Relaxed crystal structures

ScHfCN (R-3m), relaxed in r2SCAN:
{"group": "R-3m", "cell": {"a": 3.246, "c": 31.838}, "sites": [["Sc", "3a", 0, 0, 0], ["Sc", "3b", 0, 0, 0.5], ["Hf", "6c", 0, 0, 0.2505], ["C", "6c", 0, 0, 0.3782], ["N", "6c", 0, 0, 0.1264]]}

Sc5Hf2C2N5 (R-3m), no spin, relaxed in r2SCAN:
{"group": "R-3m", "cell": {"a": 3.218, "c": 55.209}, "sites": [["Sc", "3a", 0, 0, 0], ["Sc", "6c", 0, 0, 0.1433], ["Sc", "6c", 0, 0, 0.4298], ["Hf", "6c", 0, 0, 0.2853], ["C", "6c", 0, 0, 0.3592], ["N", "6c", 0, 0, 0.0731], ["N", "6c", 0, 0, 0.2135], ["N", "3b", 0, 0, 0.5]]}

C3N (R-3m), relaxed in r2SCAN:
{"group": "R-3m", "cell": {"a": 4.837, "c": 10.298}, "sites": [["C", "18h", 0.1666, 0.8334, 0.0002], ["N", "6c", 0, 0, 0.3336]]}

C7N (R-3m), relaxed in r2SCAN:
{"group": "R-3m", "cell": {"a": 4.874, "c": 20.851}, "sites": [["C", "18h", 0.1665, 0.8335, 0], ["N", "6c", 0, 0, 0.3338], ["C", "18h", 0.1667, 0.8333, 0.4999], ["C", "6c", 0, 0, 0.1668]]}

Y5Hf2C2N5 (R-3m), no spin, relaxed in r2SCAN:
{"group": "R-3m", "cell": {"a": 3.403, "c": 58.879}, "sites": [["Y", "3a", 0, 0, 0], ["Y", "6c", 0, 0, 0.1425], ["Y", "6c", 0, 0, 0.4275], ["Hf", "6c", 0, 0, 0.2864], ["C", "6c", 0, 0, 0.3604], ["N", "6c", 0, 0, 0.0701], ["N", "6c", 0, 0, 0.215], ["N", "3b", 0, 0, 0.5]]}

Al5C3N (R-3m), relaxed in r2SCAN:
{"group": "R-3m", "cell": {"a": 3.287, "c": 65.298}, "sites": [["Al", "6c", 0, 0, 0.3182], ["Al", "6c", 0, 0, 0.0536], ["Al", "6c", 0, 0, 0.2448], ["Al", "6c", 0, 0, 0.1163], ["Al", "6c", 0, 0, 0.182], ["C", "3a", 0, 0, 0], ["C", "6c", 0, 0, 0.083], ["C", "6c", 0, 0, 0.2114], ["C", "3b", 0, 0, 0.5], ["N", "6c", 0, 0, 0.2904]]}

Al5C3N (R-3m), no spin, relaxed in r2SCAN:
{"group": "R-3m", "cell": {"a": 3.288, "c": 65.243}, "sites": [["Al", "6c", 0, 0, 0.3182], ["Al", "6c", 0, 0, 0.3871], ["Al", "6c", 0, 0, 0.2447], ["Al", "6c", 0, 0, 0.45], ["Al", "6c", 0, 0, 0.182], ["C", "3a", 0, 0, 0], ["C", "6c", 0, 0, 0.4166], ["C", "6c", 0, 0, 0.2113], ["C", "3b", 0, 0, 0.5], ["N", "6c", 0, 0, 0.2903]]}

Al6Si4C7N2 (R-3m), no spin, relaxed in r2SCAN:
{"group": "R-3m", "cell": {"a": 3.173, "c": 70.708}, "sites": [["Al", "6c", 0, 0, 0.3475], ["Al", "6c", 0, 0, 0.05], ["Al", "6c", 0, 0, 0.1538], ["Si", "6c", 0, 0, 0.4194], ["Si", "6c", 0, 0, 0.2116], ["C", "3a", 0, 0, 0], ["C", "6c", 0, 0, 0.0776], ["C", "6c", 0, 0, 0.4462], ["C", "6c", 0, 0, 0.1852], ["N", "6c", 0, 0, 0.3731]]}

Al6Si4C7N2 (R-3m), relaxed in r2SCAN:
{"group": "R-3m", "cell": {"a": 3.173, "c": 70.711}, "sites": [["Al", "6c", 0, 0, 0.3475], ["Al", "6c", 0, 0, 0.05], ["Al", "6c", 0, 0, 0.1537], ["Si", "6c", 0, 0, 0.4194], ["Si", "6c", 0, 0, 0.2117], ["C", "3a", 0, 0, 0], ["C", "6c", 0, 0, 0.0776], ["C", "6c", 0, 0, 0.4462], ["C", "6c", 0, 0, 0.1852], ["N", "6c", 0, 0, 0.3731]]}
